Relaxed structures from a DFT study of these cases:
- bulk wurtzite Al0.86Sc0.14N; ordered alloy with zigzag chains of the rarer cation, stress-free
- bulk fcc Cu; stress-free
- a shorted capacitor of wurtzite Al0.86Sc0.14N (0001) between Cu(111) electrodes; 8 cation planes thick, ordered alloy with zigzag chains of the rarer cation, fcc Cu strained to fit the film, abrupt single-domain model

They can include metastable forms, forms that only their symmetry keeps from distorting, and reference structures, such as a clean host or a free molecule. Many lattices were held, and may come from another functional. Learned potentials proposed many of the starting structures, and made any amorphous part.

The film's bulk crystal (Al6ScN7), relaxed in r2SCAN+rVV10 with the lattice free:
{"group": "P2_1", "cell": {"a": 8.374, "b": 4.972, "c": 8.381, "beta": 119.86}, "sites": [["Al", "2a", 0.032, 0.9997, 0.1211], ["Al", "2a", 0.1129, 0.5003, 0.5915], ["Al", "2a", 0.1542, 0.0015, 0.8288], ["Al", "2a", 0.2628, 0.5008, 0.3167], ["Al", "2a", 0.3042, 0.9998, 0.5432], ["Al", "2a", 0.4545, 0.0012, 0.2735], ["N", "2a", 0.0316, 0.3824, 0.1205], ["N", "2a", 0.1206, 0.8823, 0.5992], ["N", "2a", 0.1412, 0.3798, 0.8155], ["N", "2a", 0.2624, 0.8816, 0.3112], ["N", "2a", 0.3044, 0.3823, 0.5498], ["N", "2a", 0.3898, 0.917, 0.0283], ["N", "2a", 0.4587, 0.3798, 0.2877], ["Sc", "2a", 0.3978, 0.4865, 0.026]]}

A periodic stack of film and electrode (48 Al, 60 Cu, 56 N and 8 Sc atoms), relaxed in r2SCAN+rVV10 with its third lattice vector free:
172
Lattice="8.3742 0 0 -4.2013 7.2682 0 1.2591 -2.429 30.8467" pbc="T T T"
Al 2.491 2.126 0.035
Al -1.05 6.176 0.042
N 5.419 1.03 1.883
N 2.532 2.256 1.915
N -0.525 3.052 1.881
N 4.907 4.154 1.886
N 1.878 5.156 1.864
N -0.968 6.064 1.921
N 8.299 -0.06 2.112
Sc 1.948 0.336 2.385
Al 7.173 1.397 2.506
Al 4.296 2.455 2.483
Al 1.246 3.478 2.476
Al -1.683 4.443 2.481
Al 3.628 5.423 2.5
Al 0.746 6.537 2.474
N 7.123 1.495 4.38
N 4.279 2.409 4.377
N 1.218 3.428 4.378
N -1.716 4.499 4.381
N 3.608 5.315 4.377
N 0.743 6.543 4.379
N 2.026 0.354 4.548
Sc 0.023 -0.043 4.884
Al 5.411 1.029 4.969
Al 2.505 2.136 4.958
Al -0.554 3.121 4.974
Al 4.892 4.093 4.97
Al 1.848 5.114 4.976
Al -1.033 6.175 4.959
N 2.531 2.242 6.847
N -0.98 6.077 6.847
N 5.41 1.024 6.87
N -0.519 3.063 6.871
N 4.918 4.144 6.87
N 1.869 5.155 6.867
N 8.319 -0.057 7.04
Sc 1.951 0.339 7.376
Al 0.733 6.537 7.449
Al 7.179 1.393 7.457
Al 4.292 2.451 7.454
Al 1.252 3.469 7.451
Al -1.678 4.45 7.451
Al 3.636 5.429 7.457
N 7.121 1.491 9.341
N 4.273 2.412 9.348
N 3.61 5.323 9.342
N 4.935 -0.727 9.352
N 1.224 3.423 9.352
N -1.713 4.504 9.351
N 2.027 0.355 9.53
Sc 0.017 -0.041 9.86
Al 5.406 1.029 9.936
Al 2.507 2.142 9.939
Al -0.553 3.119 9.938
Al 4.892 4.096 9.937
Al 1.848 5.115 9.944
Al -1.032 6.17 9.94
N 5.404 1.024 11.842
N 2.533 2.251 11.82
N -0.52 3.063 11.841
N 4.919 4.143 11.842
N 1.865 5.156 11.84
N -0.976 6.069 11.82
N 8.311 -0.058 12.004
Sc 1.952 0.339 12.313
Al 4.931 -0.731 12.427
Al 7.175 1.394 12.424
Al 4.289 2.45 12.432
Al 1.251 3.468 12.426
Al -1.678 4.45 12.428
Al 3.635 5.429 12.423
N 4.93 -0.727 14.338
N 7.124 1.495 14.306
N 4.271 2.408 14.334
N 1.227 3.417 14.336
N -1.714 4.51 14.335
N 3.61 5.324 14.307
N 2.041 0.357 14.426
Sc 0.046 -0.034 14.8
Al 3.15 -1.075 14.923
Al 5.419 1.03 14.905
Al 2.5 2.11 14.919
Al -0.557 3.12 14.906
Al 4.885 4.097 14.902
Al 1.852 5.116 14.903
N 3.184 -1.165 16.819
N 5.423 1.027 16.823
N 2.511 2.198 16.816
N -0.527 3.059 16.82
N 4.901 4.143 16.817
N 1.866 5.158 16.813
N 8.327 -0.058 16.901
Al 4.92 -0.724 17.413
Al 7.199 1.364 17.437
Al 4.283 2.445 17.428
Al 1.246 3.469 17.41
Al -1.687 4.444 17.431
Al 3.641 5.457 17.409
Sc 1.899 0.327 17.511
Cu 6.045 2.724 19.75
Cu 3.95 3.933 19.746
Cu 1.855 5.15 19.655
Cu 3.957 -0.902 19.837
Cu 8.164 -0.909 19.821
Cu 6.052 0.3 19.773
Cu 3.947 1.508 19.847
Cu 1.846 2.719 19.82
Cu -0.242 3.941 19.756
Cu -0.23 1.516 19.867
Cu -2.327 5.157 19.87
Cu 1.867 0.306 20.111
Cu 5.356 -0.908 21.934
Cu 3.238 2.724 21.94
Cu 1.131 3.962 21.915
Cu 3.233 5.143 21.895
Cu 7.441 0.309 21.954
Cu 5.351 1.512 21.954
Cu 1.135 1.552 22.047
Cu -0.961 2.755 21.969
Cu 5.325 3.932 21.961
Cu -0.954 5.163 22.006
Cu 1.148 -0.913 22.058
Cu 3.272 0.304 22.068
Cu 4.633 2.711 24.05
Cu 2.525 3.939 24.018
Cu 6.74 -0.921 24.057
Cu 0.448 0.309 24.116
Cu 4.656 0.277 24.118
Cu 2.538 1.512 24.099
Cu 6.729 1.509 24.081
Cu 0.418 2.747 24.1
Cu -1.66 3.944 24.145
Cu 0.435 5.146 24.134
Cu 4.631 5.144 24.08
Cu 2.551 -0.917 24.184
Cu 1.807 2.754 26.137
Cu 3.923 3.955 26.106
Cu 8.116 -0.893 26.189
Cu 1.824 0.312 26.239
Cu 6.029 0.304 26.23
Cu -0.27 1.531 26.225
Cu 3.929 1.499 26.152
Cu 6.024 2.722 26.208
Cu 1.817 5.17 26.225
Cu -2.362 5.155 26.323
Cu 3.919 -0.906 26.351
Cu -0.274 3.957 26.356
Cu 3.225 2.754 28.096
Cu 7.447 -2.105 28.253
Cu 7.424 0.303 28.332
Cu 5.28 1.512 28.296
Cu 1.142 1.571 28.262
Cu 5.307 3.859 28.281
Cu 1.09 -0.923 28.353
Cu 5.299 -0.83 28.392
Cu 3.135 0.363 28.36
Cu -0.921 2.699 28.405
Cu 1.202 4.007 28.372
Cu 3.208 -2.111 28.556
N 4.873 2.921 30.149
N 8.369 -0.929 30.157
N 5.508 -0.018 30.282
N 2.481 0.975 30.261
N -0.468 2.087 30.303
N 1.967 4.11 30.285
N 3.255 -2.082 30.625
Al 6.657 -1.399 30.822
Al 0.696 0.689 30.825
Al 6.136 1.68 30.829
Al 3.104 2.684 30.804
Sc 5.43 4.811 30.82
